Relaxed surfaces of MoFe4Sb4 (I4/m)

Miller indices refer to the conventional cell with roughly a = 9.8 Å, c = 3.2 Å. A slab's termination, or an adsorbate's site, needn't be the most stable one. Unless it was free, the lattice is the bulk crystal's, which may come from another functional.

A (101) slab (16 Fe, 4 Mo and 16 Sb atoms, net moment 0.2 μB), relaxed in r2SCAN:
36
Lattice="7.1333 0 0 0.5349 7.1208 0 0 0 27.823" pbc="T T F"
Fe 5.215 0.657 7.846
Sb 4.664 3.283 7.866
Fe 0.846 6.339 7.934
Sb 3.457 6.799 8.407
Sb 1.006 3.952 8.976
Mo 5.806 5.443 8.991
Sb 6.711 0.664 9.922
Fe 3.457 4.534 9.891
Fe 5.935 3.113 10.228
Fe 4.749 6.943 10.771
Fe 7.255 5.467 11.145
Sb 3.57 2.322 11.26
Sb 2.557 6.083 11.947
Mo 4.926 4.633 12.168
Sb 7.327 3.162 12.462
Sb 6.202 6.943 13.098
Fe 2.655 3.718 13.329
Fe 5.055 2.37 13.59
Fe 3.89 6.037 14.233
Fe 6.29 4.689 14.494
Sb 2.743 1.464 14.725
Sb 1.618 5.245 15.361
Mo 4.019 3.774 15.655
Sb 6.387 2.324 15.876
Sb 5.375 6.085 16.563
Fe 1.689 2.939 16.678
Fe 4.196 1.464 17.052
Fe 3.01 5.294 17.595
Sb 1.699 0.622 17.901
Fe 5.488 3.873 17.932
Mo 3.139 2.964 18.832
Sb 0.805 4.455 18.847
Sb 5.488 1.607 19.416
Fe 0.965 2.068 19.889
Fe 3.195 0.629 19.977
Sb 4.28 5.124 19.957
